Relaxed surfaces of Ga4B39N32 (P-3m1)

Miller indices refer to the conventional cell with roughly a = 5.0 Å, c = 35.2 Å. A slab's termination, or an adsorbate's site, needn't be the most stable one. Unless it was free, the lattice is the bulk crystal's, which may come from another functional.

A (0001) slab (39 B, 4 Ga and 32 N atoms), relaxed in r2SCAN:
75
Lattice="5.0089 0 0 -2.5044 4.3378 0 0 0 46.0444" pbc="T T F"
B 1.252 0.723 6.968
B 3.757 0.723 6.968
N 0 1.446 6.966
N 2.504 1.446 6.966
B 0 2.892 6.968
B 2.504 2.892 6.968
N -1.252 3.615 6.966
N 1.252 3.615 6.966
N 1.252 0.723 10.409
N 3.757 0.723 10.409
B 0 1.446 10.409
B 2.504 1.446 10.409
N 0 2.892 10.409
N 2.504 2.892 10.409
B -1.252 3.615 10.409
B 1.252 3.615 10.409
B 1.252 0.723 13.851
B 3.757 0.723 13.851
N 0 1.446 13.851
N 2.504 1.446 13.851
B 0 2.892 13.851
B 2.504 2.892 13.851
N -1.252 3.615 13.851
N 1.252 3.615 13.851
N 1.252 0.723 17.298
N 3.757 0.723 17.298
B 0 1.446 17.297
B 2.504 1.446 17.299
N 0 2.892 17.292
N 2.504 2.892 17.298
B -1.252 3.615 17.297
B 1.252 3.615 17.297
Ga 2.504 1.446 21.018
Ga 0 2.892 21.022
B 0 0 23.022
B 1.681 0 23.022
B 3.328 0 23.022
B -0.84 1.456 23.022
B 0.84 1.456 23.022
B -1.664 2.882 23.022
B 1.664 2.882 23.022
Ga 2.504 1.446 25.022
Ga 0 2.892 25.026
B 1.252 0.723 28.748
B 3.757 0.723 28.748
N 0 1.446 28.746
B 0 2.892 28.745
B 2.504 2.892 28.748
N -1.252 3.615 28.746
N 1.252 3.615 28.746
N 2.504 1.446 28.752
N 1.252 0.723 32.193
N 3.757 0.723 32.193
B 0 1.446 32.193
B 2.504 1.446 32.193
N 0 2.892 32.193
N 2.504 2.892 32.193
B -1.252 3.615 32.193
B 1.252 3.615 32.193
B 1.252 0.723 35.635
B 3.757 0.723 35.635
N 0 1.446 35.635
N 2.504 1.446 35.635
B 0 2.892 35.635
B 2.504 2.892 35.635
N -1.252 3.615 35.635
N 1.252 3.615 35.635
N 1.252 0.723 39.078
N 3.757 0.723 39.078
B 0 1.446 39.077
B 2.504 1.446 39.077
N 0 2.892 39.078
N 2.504 2.892 39.078
B -1.252 3.615 39.077
B 1.252 3.615 39.077
